Relaxed structures from a DFT study of PH3 adsorbed on Al/Rh-terminated RhAl(110)

They can include metastable forms and reference structures, such as a clean host or a free molecule. Learned potentials proposed many of the starting structures, and made any amorphous part.

A slab (Al32H3PRh32), relaxed in rev-vdW-DF2 with the first 32 atoms held:
68
Lattice="10.3569 0 0 -3.4523 9.7646 0 0 0 22.5" pbc="T T F"
Rh 0.863 1.221 6
Al 3.452 1.221 6
Rh 6.042 1.221 6
Al 8.631 1.221 6
Al 0 3.662 6
Rh 2.589 3.662 6
Al 5.178 3.662 6
Rh 7.768 3.662 6
Rh -0.863 6.103 6
Al 1.726 6.103 6
Rh 4.315 6.103 6
Al 6.905 6.103 6
Al -1.726 8.544 6
Rh 0.863 8.544 6
Al 3.452 8.544 6
Rh 6.042 8.544 6
Al 0 0 8.114
Rh 2.589 0 8.114
Al 5.178 0 8.114
Rh 7.768 0 8.114
Rh -0.863 2.441 8.114
Al 1.726 2.441 8.114
Rh 4.315 2.441 8.114
Al 6.905 2.441 8.114
Al -1.726 4.882 8.114
Rh 0.863 4.882 8.114
Al 3.452 4.882 8.114
Rh 6.042 4.882 8.114
Rh -2.589 7.324 8.114
Al 0 7.324 8.114
Rh 2.589 7.324 8.114
Al 5.179 7.324 8.114
Rh 0.828 1.245 10.206
Al 3.449 1.218 10.245
Rh 6.04 1.22 10.185
Rh 7.801 3.638 10.205
Rh 2.59 3.663 10.185
Al 5.18 3.665 10.245
Rh -0.863 6.104 10.186
Rh 4.314 6.104 10.183
Al 6.903 6.1 10.245
Al -1.725 8.547 10.245
Rh 0.864 8.544 10.183
Rh 6.041 8.543 10.184
Al 8.622 1.209 10.262
Al 0.008 3.674 10.261
Al 1.73 6.109 10.25
Al 3.449 8.54 10.25
Rh 2.585 0.003 12.242
Rh 6.042 4.882 12.243
Rh 4.314 2.442 12.253
Rh 0.87 4.895 12.256
Rh -2.589 7.324 12.253
Rh 2.589 7.325 12.261
Rh 4.306 9.754 12.258
Al 1.751 2.438 12.398
Al 6.875 2.445 12.393
Rh 9.489 2.446 12.42
Al 3.462 4.892 12.448
Al 8.617 4.908 12.398
Al 0.005 7.339 12.449
Al -3.442 9.74 12.393
Al 5.174 7.311 12.45
Al 1.714 9.756 12.45
P -0.852 2.413 14.692
H 0.02 1.524 15.385
H 8.322 2.094 15.416
H -0.51 3.589 15.415

A slab (Al32H3PRh32), relaxed in rev-vdW-DF2 with the first 32 atoms held:
68
Lattice="10.3569 0 0 -3.4523 9.7646 0 0 0 22.5" pbc="T T F"
Rh 0.863 1.221 6
Al 3.452 1.221 6
Rh 6.042 1.221 6
Al 8.631 1.221 6
Al 0 3.662 6
Rh 2.589 3.662 6
Al 5.178 3.662 6
Rh 7.768 3.662 6
Rh -0.863 6.103 6
Al 1.726 6.103 6
Rh 4.315 6.103 6
Al 6.905 6.103 6
Al -1.726 8.544 6
Rh 0.863 8.544 6
Al 3.452 8.544 6
Rh 6.042 8.544 6
Al 0 0 8.114
Rh 2.589 0 8.114
Al 5.178 0 8.114
Rh 7.768 0 8.114
Rh -0.863 2.441 8.114
Al 1.726 2.441 8.114
Rh 4.315 2.441 8.114
Al 6.905 2.441 8.114
Al -1.726 4.882 8.114
Rh 0.863 4.882 8.114
Al 3.452 4.882 8.114
Rh 6.042 4.882 8.114
Rh -2.589 7.324 8.114
Al 0 7.324 8.114
Rh 2.589 7.324 8.114
Al 5.179 7.324 8.114
Rh 0.863 1.22 10.188
Al 3.45 1.223 10.25
Rh 6.036 1.225 10.181
Al 8.632 1.22 10.246
Al 0.003 3.66 10.249
Rh 2.59 3.663 10.187
Al 5.178 3.662 10.245
Rh 7.775 3.656 10.18
Rh -0.857 6.1 10.181
Al 1.727 6.104 10.246
Rh 4.319 6.108 10.198
Al 6.907 6.1 10.247
Al -1.727 8.545 10.245
Rh 0.855 8.549 10.18
Al 3.449 8.546 10.247
Rh 6.037 8.538 10.2
Rh 7.762 0.006 12.242
Rh 6.048 4.874 12.242
Rh -2.58 7.322 12.242
Rh 2.581 7.329 12.242
Rh 2.588 0 12.256
Rh -0.863 2.44 12.256
Rh 4.317 2.443 12.256
Rh 0.864 4.885 12.255
Al 5.173 0.003 12.42
Al 1.728 2.443 12.443
Al 6.905 2.441 12.44
Al -1.722 4.878 12.417
Al 3.454 4.885 12.427
Al 0.002 7.325 12.44
Al 6.904 9.764 12.427
Al 5.176 7.319 12.544
P 5.152 7.248 15.092
H 4.309 6.272 15.693
H 6.34 6.971 15.827
H 4.719 8.382 15.839
